Relaxed structures from a DFT study of Ru(tmm)(CO)3 adsorbed on Al-terminated RuAl(100) precovered with 1.9 tmm per nm²

They can include metastable forms and reference structures, such as a clean host or a free molecule. Learned potentials proposed many of the starting structures, and made any amorphous part.

A slab (Al72C12H18Ru54), relaxed in rev-vdW-DF2 with the first 72 atoms held:
156
Lattice="12.6974 0 0 0 12.6974 0 0 0 27.5" pbc="T T F"
Al 0 0 6
Al 4.233 0 6
Al 8.465 0 6
Al 2.116 2.116 6
Al 6.349 2.116 6
Al 10.581 2.116 6
Al 0 4.233 6
Al 4.233 4.233 6
Al 8.465 4.233 6
Al 2.116 6.349 6
Al 6.349 6.349 6
Al 10.581 6.349 6
Al 0 8.465 6
Al 4.233 8.465 6
Al 8.465 8.465 6
Al 2.116 10.581 6
Al 6.349 10.581 6
Al 10.581 10.581 6
Ru 2.116 0 7.496
Ru 6.349 0 7.496
Ru 10.581 0 7.496
Ru 0 2.116 7.496
Ru 4.233 2.116 7.496
Ru 8.465 2.116 7.496
Ru 2.116 4.233 7.496
Ru 6.349 4.233 7.496
Ru 10.581 4.233 7.496
Ru 0 6.349 7.496
Ru 4.233 6.349 7.496
Ru 8.465 6.349 7.496
Ru 2.116 8.465 7.496
Ru 6.349 8.465 7.496
Ru 10.581 8.465 7.496
Ru 0 10.581 7.496
Ru 4.233 10.581 7.496
Ru 8.465 10.581 7.496
Al 0 0 8.993
Al 4.233 0 8.993
Al 8.465 0 8.993
Al 2.116 2.116 8.993
Al 6.349 2.116 8.993
Al 10.581 2.116 8.993
Al 0 4.233 8.993
Al 4.233 4.233 8.993
Al 8.465 4.233 8.993
Al 2.116 6.349 8.993
Al 6.349 6.349 8.993
Al 10.581 6.349 8.993
Al 0 8.465 8.993
Al 4.233 8.465 8.993
Al 8.465 8.465 8.993
Al 2.116 10.581 8.993
Al 6.349 10.581 8.993
Al 10.581 10.581 8.993
Ru 2.116 0 10.489
Ru 6.349 0 10.489
Ru 10.581 0 10.489
Ru 0 2.116 10.489
Ru 4.233 2.116 10.489
Ru 8.465 2.116 10.489
Ru 2.116 4.233 10.489
Ru 6.349 4.233 10.489
Ru 10.581 4.233 10.489
Ru 0 6.349 10.489
Ru 4.233 6.349 10.489
Ru 8.465 6.349 10.489
Ru 2.116 8.465 10.489
Ru 6.349 8.465 10.489
Ru 10.581 8.465 10.489
Ru 0 10.581 10.489
Ru 4.233 10.581 10.489
Ru 8.465 10.581 10.489
Al 2.116 6.346 11.942
Al 8.465 8.465 11.934
Al 2.116 10.588 11.948
Al 4.249 0.008 11.965
Al 8.465 0.011 11.966
Al 12.681 0.008 11.965
Al 2.116 2.097 11.956
Al 6.345 2.125 11.992
Al 10.585 2.125 11.992
Al 4.26 4.235 11.981
Al 8.465 4.223 11.991
Al 12.67 4.235 11.981
Al 6.36 6.32 11.974
Al 10.57 6.32 11.974
Al 0.015 8.462 11.953
Al 4.218 8.462 11.953
Al 6.354 10.597 11.968
Al 10.576 10.597 11.968
Ru 2.116 4.197 13.429
Ru 6.308 8.461 13.429
Ru 10.623 8.461 13.429
Ru 2.116 0.005 13.478
Ru 8.465 2.121 13.531
Ru 0.022 2.153 13.55
Ru 4.21 2.153 13.549
Ru 4.279 6.35 13.523
Ru 8.465 6.337 13.501
Ru 12.651 6.349 13.522
Ru 2.117 8.478 13.454
Ru 4.272 10.558 13.533
Ru 8.465 10.591 13.51
Ru 12.658 10.558 13.532
Ru 6.3 4.284 13.649
Ru 10.631 4.284 13.649
Ru 6.356 12.655 13.572
Ru 10.574 12.655 13.572
Al 2.116 6.343 14.637
Al 8.465 8.461 14.629
Al 2.116 10.587 14.709
Al 0.011 12.69 14.747
Al 4.222 12.69 14.748
Al 6.328 2.114 14.779
Al 10.602 2.114 14.779
Al 8.465 4.253 14.799
Al 8.465 12.684 14.806
Al 2.116 2.067 14.931
Al 0.08 8.444 14.908
Al 4.153 8.444 14.909
Al 0.132 4.283 15.019
Al 4.101 4.283 15.018
Al 6.378 6.484 15.018
Al 10.553 6.485 15.018
Al 6.379 10.44 15.003
Al 10.552 10.44 15.003
C 4.247 8.471 17.039
C 12.686 8.471 17.038
C 6.362 9.748 17.041
C 10.571 9.749 17.042
C 2.116 2.18 17.059
C 0.845 4.298 17.058
C 3.39 4.297 17.058
C 6.362 7.197 17.055
C 10.57 7.198 17.055
C 5.67 8.472 17.137
C 11.263 8.472 17.137
C 2.117 3.605 17.152
H 0.502 9.391 17.34
H 3.734 9.391 17.341
H 1.2 1.671 17.38
H 3.032 1.67 17.38
H 0.885 5.352 17.365
H 3.351 5.351 17.365
H 7.411 7.234 17.379
H 9.522 7.236 17.38
H 0.503 7.561 17.367
H 3.732 7.561 17.369
H 7.41 9.712 17.366
H 9.523 9.713 17.368
H 0.034 3.773 17.585
H 4.201 3.771 17.584
H 5.826 6.388 17.574
H 11.106 6.389 17.574
H 5.827 10.556 17.561
H 11.108 10.558 17.56

A slab (Al72C12H18Ru54), relaxed in rev-vdW-DF2 with the first 72 atoms held:
156
Lattice="12.6974 0 0 0 12.6974 0 0 0 27.5" pbc="T T F"
Al 0 0 6
Al 4.233 0 6
Al 8.465 0 6
Al 2.116 2.116 6
Al 6.349 2.116 6
Al 10.581 2.116 6
Al 0 4.233 6
Al 4.233 4.233 6
Al 8.465 4.233 6
Al 2.116 6.349 6
Al 6.349 6.349 6
Al 10.581 6.349 6
Al 0 8.465 6
Al 4.233 8.465 6
Al 8.465 8.465 6
Al 2.116 10.581 6
Al 6.349 10.581 6
Al 10.581 10.581 6
Ru 2.116 0 7.496
Ru 6.349 0 7.496
Ru 10.581 0 7.496
Ru 0 2.116 7.496
Ru 4.233 2.116 7.496
Ru 8.465 2.116 7.496
Ru 2.116 4.233 7.496
Ru 6.349 4.233 7.496
Ru 10.581 4.233 7.496
Ru 0 6.349 7.496
Ru 4.233 6.349 7.496
Ru 8.465 6.349 7.496
Ru 2.116 8.465 7.496
Ru 6.349 8.465 7.496
Ru 10.581 8.465 7.496
Ru 0 10.581 7.496
Ru 4.233 10.581 7.496
Ru 8.465 10.581 7.496
Al 0 0 8.993
Al 4.233 0 8.993
Al 8.465 0 8.993
Al 2.116 2.116 8.993
Al 6.349 2.116 8.993
Al 10.581 2.116 8.993
Al 0 4.233 8.993
Al 4.233 4.233 8.993
Al 8.465 4.233 8.993
Al 2.116 6.349 8.993
Al 6.349 6.349 8.993
Al 10.581 6.349 8.993
Al 0 8.465 8.993
Al 4.233 8.465 8.993
Al 8.465 8.465 8.993
Al 2.116 10.581 8.993
Al 6.349 10.581 8.993
Al 10.581 10.581 8.993
Ru 2.116 0 10.489
Ru 6.349 0 10.489
Ru 10.581 0 10.489
Ru 0 2.116 10.489
Ru 4.233 2.116 10.489
Ru 8.465 2.116 10.489
Ru 2.116 4.233 10.489
Ru 6.349 4.233 10.489
Ru 10.581 4.233 10.489
Ru 0 6.349 10.489
Ru 4.233 6.349 10.489
Ru 8.465 6.349 10.489
Ru 2.116 8.465 10.489
Ru 6.349 8.465 10.489
Ru 10.581 8.465 10.489
Ru 0 10.581 10.489
Ru 4.233 10.581 10.489
Ru 8.465 10.581 10.489
Al 2.102 2.114 11.943
Al 8.449 4.237 11.937
Al 8.463 12.693 11.949
Al 6.37 2.111 11.96
Al 10.587 2.097 11.959
Al 0.027 4.235 11.96
Al 4.233 4.247 11.959
Al 2.115 6.359 11.96
Al 6.338 6.359 11.967
Al 10.587 6.376 11.971
Al 4.239 8.475 11.99
Al 8.472 8.45 11.965
Al 12.682 8.472 11.981
Al 2.12 10.575 11.982
Al 6.323 10.585 11.983
Al 10.599 10.58 12.002
Al 4.226 12.671 11.969
Al 12.693 12.687 11.972
Ru 4.265 2.11 13.436
Ru 10.614 4.232 13.429
Ru 8.462 10.548 13.441
Ru 6.302 0.004 13.525
Ru 8.491 2.123 13.466
Ru 12.652 2.138 13.521
Ru 2.143 4.239 13.492
Ru 6.299 4.207 13.52
Ru 12.665 6.327 13.533
Ru 8.487 6.356 13.483
Ru 2.115 8.472 13.52
Ru 6.372 8.505 13.546
Ru 2.134 12.688 13.5
Ru 10.586 0.025 13.561
Ru 4.231 6.309 13.572
Ru 10.551 8.45 13.6
Ru 12.649 10.58 13.595
Ru 4.28 10.636 13.657
Al 8.44 0 14.676
Al 2.114 2.118 14.668
Al 8.461 4.24 14.659
Al 6.379 6.338 14.737
Al 0.015 0.034 14.78
Al 2.094 6.341 14.76
Al 12.676 8.435 14.788
Al 4.254 8.461 14.774
Al 2.11 10.592 14.787
Al 6.432 2.105 14.907
Al 0.07 4.222 14.915
Al 4.22 0.136 15.024
Al 10.541 2.227 14.992
Al 4.206 4.1 15.006
Al 10.56 6.227 14.988
Al 8.458 8.402 14.95
Al 6.475 10.631 15.022
Al 10.446 10.603 15.011
C 6.311 2.142 17.037
C 10.502 2.943 17.032
C 4.188 3.406 17.045
C 12.629 4.201 17.043
C 10.525 5.494 17.03
C 4.201 0.858 17.06
C 4.887 2.135 17.14
C 11.204 4.212 17.125
C 8.44 8.541 17.08
C 9.736 10.644 17.056
C 7.189 10.671 17.058
C 8.456 9.966 17.157
H 9.443 2.989 17.323
H 6.815 3.067 17.342
H 9.467 5.47 17.328
H 9.713 11.704 17.345
H 3.146 0.888 17.368
H 6.829 1.239 17.38
H 0.43 3.278 17.36
H 3.133 3.367 17.35
H 0.447 5.109 17.376
H 7.516 8.046 17.4
H 9.347 8.026 17.412
H 7.238 11.727 17.357
H 4.737 0.053 17.585
H 11.017 2.136 17.574
H 4.713 4.217 17.571
H 11.061 6.29 17.569
H 10.541 10.112 17.586
H 6.375 10.158 17.593

A slab (Al72C12H18Ru54), relaxed in rev-vdW-DF2 with the first 72 atoms held:
156
Lattice="12.6974 0 0 0 12.6974 0 0 0 27.5" pbc="T T F"
Al 0 0 6
Al 4.233 0 6
Al 8.465 0 6
Al 2.116 2.116 6
Al 6.349 2.116 6
Al 10.581 2.116 6
Al 0 4.233 6
Al 4.233 4.233 6
Al 8.465 4.233 6
Al 2.116 6.349 6
Al 6.349 6.349 6
Al 10.581 6.349 6
Al 0 8.465 6
Al 4.233 8.465 6
Al 8.465 8.465 6
Al 2.116 10.581 6
Al 6.349 10.581 6
Al 10.581 10.581 6
Ru 2.116 0 7.496
Ru 6.349 0 7.496
Ru 10.581 0 7.496
Ru 0 2.116 7.496
Ru 4.233 2.116 7.496
Ru 8.465 2.116 7.496
Ru 2.116 4.233 7.496
Ru 6.349 4.233 7.496
Ru 10.581 4.233 7.496
Ru 0 6.349 7.496
Ru 4.233 6.349 7.496
Ru 8.465 6.349 7.496
Ru 2.116 8.465 7.496
Ru 6.349 8.465 7.496
Ru 10.581 8.465 7.496
Ru 0 10.581 7.496
Ru 4.233 10.581 7.496
Ru 8.465 10.581 7.496
Al 0 0 8.993
Al 4.233 0 8.993
Al 8.465 0 8.993
Al 2.116 2.116 8.993
Al 6.349 2.116 8.993
Al 10.581 2.116 8.993
Al 0 4.233 8.993
Al 4.233 4.233 8.993
Al 8.465 4.233 8.993
Al 2.116 6.349 8.993
Al 6.349 6.349 8.993
Al 10.581 6.349 8.993
Al 0 8.465 8.993
Al 4.233 8.465 8.993
Al 8.465 8.465 8.993
Al 2.116 10.581 8.993
Al 6.349 10.581 8.993
Al 10.581 10.581 8.993
Ru 2.116 0 10.489
Ru 6.349 0 10.489
Ru 10.581 0 10.489
Ru 0 2.116 10.489
Ru 4.233 2.116 10.489
Ru 8.465 2.116 10.489
Ru 2.116 4.233 10.489
Ru 6.349 4.233 10.489
Ru 10.581 4.233 10.489
Ru 0 6.349 10.489
Ru 4.233 6.349 10.489
Ru 8.465 6.349 10.489
Ru 2.116 8.465 10.489
Ru 6.349 8.465 10.489
Ru 10.581 8.465 10.489
Ru 0 10.581 10.489
Ru 4.233 10.581 10.489
Ru 8.465 10.581 10.489
Al 6.337 6.348 11.941
Al -0.001 8.475 11.943
Al 8.466 8.473 11.948
Al 0.027 0.009 11.969
Al 4.221 0.007 11.994
Al 8.457 0.012 11.973
Al 2.127 2.117 11.996
Al 6.34 2.084 11.965
Al 10.575 2.131 11.956
Al 0.011 4.225 11.983
Al 4.206 4.237 11.982
Al 8.48 4.229 11.967
Al 2.109 6.322 11.97
Al 10.588 6.333 11.954
Al 4.25 8.466 11.957
Al 2.112 10.605 11.981
Al 6.342 10.595 11.962
Al 10.583 10.562 11.959
Ru 6.346 4.194 13.434
Ru 2.151 8.463 13.435
Ru 10.591 12.667 13.433
Ru 6.397 0 13.546
Ru 0.007 2.102 13.513
Ru 8.429 2.132 13.536
Ru 4.252 2.155 13.547
Ru 0.021 6.341 13.508
Ru 8.469 6.325 13.507
Ru 4.185 6.357 13.529
Ru 6.349 8.476 13.473
Ru 10.573 8.459 13.479
Ru 4.195 10.559 13.541
Ru 8.492 10.617 13.538
Ru 12.693 10.627 13.531
Ru 10.538 4.243 13.568
Ru 2.168 4.285 13.649
Ru 2.062 12.649 13.638
Al 10.561 2.095 14.697
Al 6.328 6.336 14.66
Al 0.014 8.484 14.666
Al 8.451 8.462 14.727
Al 6.352 10.585 14.746
Al 4.24 12.694 14.746
Al 2.13 2.116 14.789
Al 12.692 4.221 14.77
Al 10.595 6.373 14.77
Al 6.346 2.061 14.946
Al 4.291 8.45 14.919
Al 10.599 10.521 14.915
Al 8.599 0.034 14.988
Al 12.576 0.016 15.023
Al 8.34 4.233 15.001
Al 4.362 4.285 15.019
Al 2.099 6.478 15.023
Al 2.076 10.452 15.016
C 9.32 0.063 17.035
C 7.641 4.279 17.042
C 4.18 8.474 17.049
C 10.571 10.631 17.045
C 11.865 0.038 17.06
C 6.311 2.196 17.075
C 6.348 3.619 17.149
C 5.091 4.339 17.052
C 2.069 7.191 17.06
C 2.755 8.468 17.149
C 2.058 9.739 17.055
C 10.586 12.054 17.141
H 9.377 1.12 17.334
H 7.632 5.338 17.336
H 5.156 5.398 17.339
H 9.643 10.131 17.345
H 11.84 1.093 17.368
H 5.373 1.716 17.378
H 7.203 1.662 17.413
H 1.012 7.221 17.361
H 4.696 7.567 17.383
H 4.685 9.397 17.358
H 1.004 9.696 17.364
H 11.473 10.108 17.383
H 8.436 3.736 17.576
H 4.275 3.842 17.599
H 2.602 6.384 17.585
H 2.583 10.55 17.581
H 8.507 12.249 17.573
H 12.67 12.195 17.582

A slab (Al72C12H18Ru54), relaxed in rev-vdW-DF2 with the first 72 atoms held:
156
Lattice="12.6974 0 0 0 12.6974 0 0 0 27.5" pbc="T T F"
Al 0 0 6
Al 4.233 0 6
Al 8.465 0 6
Al 2.116 2.116 6
Al 6.349 2.116 6
Al 10.581 2.116 6
Al 0 4.233 6
Al 4.233 4.233 6
Al 8.465 4.233 6
Al 2.116 6.349 6
Al 6.349 6.349 6
Al 10.581 6.349 6
Al 0 8.465 6
Al 4.233 8.465 6
Al 8.465 8.465 6
Al 2.116 10.581 6
Al 6.349 10.581 6
Al 10.581 10.581 6
Ru 2.116 0 7.496
Ru 6.349 0 7.496
Ru 10.581 0 7.496
Ru 0 2.116 7.496
Ru 4.233 2.116 7.496
Ru 8.465 2.116 7.496
Ru 2.116 4.233 7.496
Ru 6.349 4.233 7.496
Ru 10.581 4.233 7.496
Ru 0 6.349 7.496
Ru 4.233 6.349 7.496
Ru 8.465 6.349 7.496
Ru 2.116 8.465 7.496
Ru 6.349 8.465 7.496
Ru 10.581 8.465 7.496
Ru 0 10.581 7.496
Ru 4.233 10.581 7.496
Ru 8.465 10.581 7.496
Al 0 0 8.993
Al 4.233 0 8.993
Al 8.465 0 8.993
Al 2.116 2.116 8.993
Al 6.349 2.116 8.993
Al 10.581 2.116 8.993
Al 0 4.233 8.993
Al 4.233 4.233 8.993
Al 8.465 4.233 8.993
Al 2.116 6.349 8.993
Al 6.349 6.349 8.993
Al 10.581 6.349 8.993
Al 0 8.465 8.993
Al 4.233 8.465 8.993
Al 8.465 8.465 8.993
Al 2.116 10.581 8.993
Al 6.349 10.581 8.993
Al 10.581 10.581 8.993
Ru 2.116 0 10.489
Ru 6.349 0 10.489
Ru 10.581 0 10.489
Ru 0 2.116 10.489
Ru 4.233 2.116 10.489
Ru 8.465 2.116 10.489
Ru 2.116 4.233 10.489
Ru 6.349 4.233 10.489
Ru 10.581 4.233 10.489
Ru 0 6.349 10.489
Ru 4.233 6.349 10.489
Ru 8.465 6.349 10.489
Ru 2.116 8.465 10.489
Ru 6.349 8.465 10.489
Ru 10.581 8.465 10.489
Ru 0 10.581 10.489
Ru 4.233 10.581 10.489
Ru 8.465 10.581 10.489
Al 0 8.465 11.945
Al 2.1 2.116 11.952
Al 6.35 2.116 11.953
Al 10.599 2.116 11.955
Al -0.001 4.238 11.953
Al 8.451 4.242 11.971
Al 4.247 4.253 11.979
Al 2.139 6.343 11.966
Al 6.349 6.349 11.974
Al 10.566 6.343 11.963
Al 4.212 8.465 11.994
Al 8.467 8.465 11.967
Al 2.139 10.586 11.966
Al 6.349 10.581 11.974
Al 10.566 10.586 11.963
Al -0.001 12.691 11.953
Al 4.247 12.677 11.979
Al 8.451 12.688 11.97
Ru 4.197 2.116 13.432
Ru 8.506 2.116 13.435
Ru 2.157 0.023 13.527
Ru 10.539 0.022 13.536
Ru 0 2.116 13.474
Ru 2.157 4.209 13.528
Ru 10.539 4.21 13.536
Ru 12.695 6.354 13.501
Ru 2.116 8.465 13.515
Ru 6.314 8.464 13.455
Ru 10.588 8.465 13.523
Ru 12.695 10.576 13.501
Ru 6.35 4.3 13.562
Ru 4.28 6.318 13.596
Ru 8.437 6.292 13.568
Ru 4.279 10.611 13.596
Ru 8.437 10.638 13.568
Ru 6.349 12.631 13.562
Al 6.349 2.117 14.618
Al 0.001 0.007 14.71
Al 0.001 4.225 14.71
Al 2.135 6.325 14.749
Al 8.441 8.466 14.691
Al 2.135 10.604 14.749
Al 10.562 6.326 14.765
Al 0.015 8.465 14.775
Al 10.562 10.604 14.765
Al 2.049 2.116 14.921
Al 10.654 2.116 14.926
Al 4.186 8.464 14.936
Al 4.269 0.123 15.016
Al 8.426 0.138 15.022
Al 4.269 4.11 15.017
Al 8.426 4.095 15.022
Al 6.368 10.458 15.048
Al 6.369 6.472 15.051
C 2.137 2.115 17.049
C 4.25 0.838 17.056
C 8.448 0.839 17.062
C 3.56 2.115 17.144
C 10.562 2.116 17.054
C 4.25 3.392 17.055
C 8.447 3.391 17.062
C 6.412 7.194 17.087
C 4.291 8.461 17.071
C 6.399 9.747 17.086
C 9.139 2.115 17.151
C 5.715 8.468 17.174
H 5.3 0.872 17.375
H 7.398 0.874 17.384
H 1.624 1.199 17.365
H 11.075 1.2 17.37
H 1.624 3.031 17.364
H 11.074 3.032 17.369
H 5.3 3.357 17.373
H 7.397 3.355 17.382
H 7.47 7.233 17.381
H 3.784 7.541 17.385
H 3.773 9.373 17.388
H 7.454 9.722 17.393
H 3.713 0.034 17.583
H 8.984 0.031 17.584
H 3.714 4.195 17.584
H 8.981 4.198 17.585
H 5.89 6.389 17.628
H 5.862 10.551 17.614

A slab (Al72C19H24O3Ru55), relaxed in rev-vdW-DF2 with the first 72 atoms held:
173
Lattice="12.6974 0 0 0 12.6974 0 0 0 30" pbc="T T F"
Al 0 0 6
Al 4.233 0 6
Al 8.465 0 6
Al 2.116 2.116 6
Al 6.349 2.116 6
Al 10.581 2.116 6
Al 0 4.233 6
Al 4.233 4.233 6
Al 8.465 4.233 6
Al 2.116 6.349 6
Al 6.349 6.349 6
Al 10.581 6.349 6
Al 0 8.465 6
Al 4.233 8.465 6
Al 8.465 8.465 6
Al 2.116 10.581 6
Al 6.349 10.581 6
Al 10.581 10.581 6
Ru 2.116 0 7.496
Ru 6.349 0 7.496
Ru 10.581 0 7.496
Ru 0 2.116 7.496
Ru 4.233 2.116 7.496
Ru 8.465 2.116 7.496
Ru 2.116 4.233 7.496
Ru 6.349 4.233 7.496
Ru 10.581 4.233 7.496
Ru 0 6.349 7.496
Ru 4.233 6.349 7.496
Ru 8.465 6.349 7.496
Ru 2.116 8.465 7.496
Ru 6.349 8.465 7.496
Ru 10.581 8.465 7.496
Ru 0 10.581 7.496
Ru 4.233 10.581 7.496
Ru 8.465 10.581 7.496
Al 0 0 8.993
Al 4.233 0 8.993
Al 8.465 0 8.993
Al 2.116 2.116 8.993
Al 6.349 2.116 8.993
Al 10.581 2.116 8.993
Al 0 4.233 8.993
Al 4.233 4.233 8.993
Al 8.465 4.233 8.993
Al 2.116 6.349 8.993
Al 6.349 6.349 8.993
Al 10.581 6.349 8.993
Al 0 8.465 8.993
Al 4.233 8.465 8.993
Al 8.465 8.465 8.993
Al 2.116 10.581 8.993
Al 6.349 10.581 8.993
Al 10.581 10.581 8.993
Ru 2.116 0 10.489
Ru 6.349 0 10.489
Ru 10.581 0 10.489
Ru 0 2.116 10.489
Ru 4.233 2.116 10.489
Ru 8.465 2.116 10.489
Ru 2.116 4.233 10.489
Ru 6.349 4.233 10.489
Ru 10.581 4.233 10.489
Ru 0 6.349 10.489
Ru 4.233 6.349 10.489
Ru 8.465 6.349 10.489
Ru 2.116 8.465 10.489
Ru 6.349 8.465 10.489
Ru 10.581 8.465 10.489
Ru 0 10.581 10.489
Ru 4.233 10.581 10.489
Ru 8.465 10.581 10.489
Al 0.002 0.011 11.938
Al 10.588 6.376 11.949
Al 2.127 2.123 11.964
Al 6.354 2.138 11.987
Al 10.572 2.089 11.965
Al 0.011 4.233 11.956
Al 4.24 4.227 12.001
Al 8.432 4.232 11.978
Al 6.341 6.324 11.957
Al 2.123 6.366 11.974
Al 0.004 8.44 11.994
Al 4.213 8.465 11.986
Al 8.482 8.474 11.973
Al 2.133 10.565 11.977
Al 6.348 10.615 11.998
Al 10.566 10.567 11.97
Al 4.238 12.687 11.963
Al 8.457 12.692 11.965
Ru 10.577 4.203 13.417
Ru 6.351 8.498 13.433
Ru 0.003 10.545 13.441
Ru 6.348 0.04 13.499
Ru 4.26 2.136 13.534
Ru 8.465 2.156 13.541
Ru 12.679 2.16 13.516
Ru 2.08 4.244 13.526
Ru 0.022 6.327 13.491
Ru 4.221 6.336 13.503
Ru 8.462 6.353 13.475
Ru 2.119 12.675 13.48
Ru 10.58 12.669 13.471
Ru 6.369 4.195 13.614
Ru 2.149 8.493 13.596
Ru 10.55 8.518 13.575
Ru 4.202 10.541 13.587
Ru 8.493 10.538 13.583
Al -0.001 0.001 14.67
Al 8.475 0.002 14.727
Al 2.12 2.115 14.742
Al 6.344 6.355 14.703
Al 10.586 6.351 14.672
Al 4.224 12.696 14.746
Al 10.575 2.048 14.913
Al 2.117 6.37 14.857
Al 12.691 8.397 14.92
Al 6.35 10.649 14.92
Al 4.189 4.223 14.97
Al 8.588 4.274 14.997
Al 12.588 4.266 14.978
Al 4.346 8.423 15.006
Al 8.358 8.423 15.012
Al 2.003 10.592 15.025
Al 10.694 10.618 15.024
Al 6.358 2.127 15.078
O 2.382 6.062 16.776
C 10.645 2.214 17.03
C 9.365 4.33 17.021
C 11.91 4.338 17.014
C 5.08 8.357 17.042
C 7.629 8.37 17.042
C 6.345 10.483 17.05
C 11.422 10.675 17.046
C 6.468 1.863 17.089
C 10.642 3.642 17.11
C 3.132 5.134 17.059
C 12.667 8.54 17.052
C 6.349 9.057 17.133
C 12.689 9.963 17.136
C 1.276 10.64 17.05
H 6.125 0.826 17.263
H 11.571 1.718 17.346
H 7.564 1.83 17.261
H 9.405 5.389 17.318
H 11.872 5.401 17.291
H 5.12 7.299 17.34
H 7.593 7.314 17.349
H 11.477 11.732 17.345
H 9.742 1.708 17.392
H 6.543 4.657 17.388
H 0.869 8.011 17.389
H 11.734 8.051 17.359
H 5.425 10.983 17.376
H 7.256 10.994 17.381
H 1.255 11.694 17.362
H 0.023 3.828 17.554
H 8.576 3.809 17.582
H 4.27 8.876 17.578
H 8.427 8.898 17.587
H 2.069 10.095 17.587
H 10.618 10.165 17.6
O 1.623 1.728 18
C 2.455 2.541 17.981
Ru 3.896 3.797 18.076
C 5.906 2.728 18.17
C 6.074 4.164 18.245
H 4.862 1.109 19.147
C 5.131 2.166 19.21
H 6.31 4.62 19.209
C 3.554 4.578 19.775
H 5.146 2.584 20.215
O 3.239 5.14 20.734

A slab (Al72C19H24O3Ru55), relaxed in rev-vdW-DF2 with the first 72 atoms held:
173
Lattice="12.6974 0 0 0 12.6974 0 0 0 30" pbc="T T F"
Al 0 0 6
Al 4.233 0 6
Al 8.465 0 6
Al 2.116 2.116 6
Al 6.349 2.116 6
Al 10.581 2.116 6
Al 0 4.233 6
Al 4.233 4.233 6
Al 8.465 4.233 6
Al 2.116 6.349 6
Al 6.349 6.349 6
Al 10.581 6.349 6
Al 0 8.465 6
Al 4.233 8.465 6
Al 8.465 8.465 6
Al 2.116 10.581 6
Al 6.349 10.581 6
Al 10.581 10.581 6
Ru 2.116 0 7.496
Ru 6.349 0 7.496
Ru 10.581 0 7.496
Ru 0 2.116 7.496
Ru 4.233 2.116 7.496
Ru 8.465 2.116 7.496
Ru 2.116 4.233 7.496
Ru 6.349 4.233 7.496
Ru 10.581 4.233 7.496
Ru 0 6.349 7.496
Ru 4.233 6.349 7.496
Ru 8.465 6.349 7.496
Ru 2.116 8.465 7.496
Ru 6.349 8.465 7.496
Ru 10.581 8.465 7.496
Ru 0 10.581 7.496
Ru 4.233 10.581 7.496
Ru 8.465 10.581 7.496
Al 0 0 8.993
Al 4.233 0 8.993
Al 8.465 0 8.993
Al 2.116 2.116 8.993
Al 6.349 2.116 8.993
Al 10.581 2.116 8.993
Al 0 4.233 8.993
Al 4.233 4.233 8.993
Al 8.465 4.233 8.993
Al 2.116 6.349 8.993
Al 6.349 6.349 8.993
Al 10.581 6.349 8.993
Al 0 8.465 8.993
Al 4.233 8.465 8.993
Al 8.465 8.465 8.993
Al 2.116 10.581 8.993
Al 6.349 10.581 8.993
Al 10.581 10.581 8.993
Ru 2.116 0 10.489
Ru 6.349 0 10.489
Ru 10.581 0 10.489
Ru 0 2.116 10.489
Ru 4.233 2.116 10.489
Ru 8.465 2.116 10.489
Ru 2.116 4.233 10.489
Ru 6.349 4.233 10.489
Ru 10.581 4.233 10.489
Ru 0 6.349 10.489
Ru 4.233 6.349 10.489
Ru 8.465 6.349 10.489
Ru 2.116 8.465 10.489
Ru 6.349 8.465 10.489
Ru 10.581 8.465 10.489
Ru 0 10.581 10.489
Ru 4.233 10.581 10.489
Ru 8.465 10.581 10.489
Al 0.002 0.011 11.933
Al 10.588 6.377 11.95
Al 2.127 2.129 11.978
Al 6.347 2.137 11.989
Al 10.567 2.091 11.963
Al 0.027 4.236 11.962
Al 4.236 4.226 12.005
Al 8.441 4.231 11.974
Al 6.339 6.326 11.955
Al 2.122 6.357 11.979
Al 0.004 8.438 11.993
Al 4.214 8.463 11.983
Al 8.482 8.473 11.973
Al 2.133 10.564 11.973
Al 6.348 10.618 11.998
Al 10.564 10.565 11.967
Al 4.241 12.689 11.963
Al 8.453 12.693 11.964
Ru 10.588 4.203 13.414
Ru 6.353 8.5 13.433
Ru 0 10.542 13.433
Ru 6.351 0.046 13.504
Ru 4.244 2.131 13.546
Ru 8.461 2.157 13.546
Ru 12.681 2.158 13.507
Ru 0.019 6.332 13.494
Ru 4.22 6.343 13.508
Ru 8.463 6.352 13.478
Ru 2.119 12.676 13.471
Ru 10.574 12.669 13.458
Ru 2.088 4.228 13.574
Ru 6.384 4.195 13.598
Ru 2.149 8.498 13.596
Ru 10.549 8.519 13.576
Ru 4.202 10.538 13.58
Ru 8.491 10.54 13.581
Al 8.475 0.004 14.729
Al 6.345 6.356 14.695
Al 10.586 6.351 14.674
Al 4.224 12.688 14.737
Al 12.691 12.696 14.651
Al 2.088 2.075 14.829
Al 2.114 6.372 14.845
Al 10.584 2.044 14.904
Al 4.22 4.224 14.925
Al 12.69 8.405 14.922
Al 6.35 10.653 14.917
Al 8.609 4.269 14.996
Al 12.603 4.261 14.975
Al 4.35 8.429 15.006
Al 8.359 8.425 15.012
Al 1.998 10.606 15.018
Al 10.689 10.624 15.014
Al 6.346 2.138 15.088
O 2.03 1.982 16.881
O 2.344 6.253 16.88
C 10.667 2.197 17.023
C 9.404 4.32 17.02
C 11.95 4.309 17.018
C 5.086 8.371 17.042
C 7.634 8.383 17.044
C 6.349 10.496 17.048
C 1.264 10.67 17.044
C 11.409 10.706 17.039
C 6.42 1.967 17.116
C 10.677 3.625 17.108
H 6.613 4.777 17.146
C 12.653 8.572 17.054
C 6.355 9.071 17.134
C 12.674 9.995 17.133
H 11.59 1.692 17.334
H 7.502 1.807 17.308
C 3.066 5.384 17.286
H 9.45 5.379 17.318
H 11.922 5.369 17.308
H 5.128 7.313 17.341
H 1.242 11.728 17.345
H 11.46 11.766 17.326
H 5.951 0.992 17.353
H 9.761 1.696 17.385
C 2.806 2.703 17.449
H 7.599 7.328 17.354
H 0.852 8.049 17.4
H 11.718 8.085 17.36
H 5.429 10.997 17.372
H 7.261 11.01 17.375
H 0.063 3.782 17.542
H 8.616 3.803 17.583
H 4.275 8.89 17.578
H 8.433 8.913 17.587
H 2.054 10.131 17.59
H 10.603 10.198 17.592
C 5.977 2.961 18.147
Ru 3.942 3.996 18.126
C 6.188 4.371 18.068
H 6.391 4.944 18.975
C 5.256 2.536 19.302
H 4.953 1.489 19.369
C 3.551 4.707 19.883
H 5.424 3.031 20.258
O 3.138 5.087 20.893
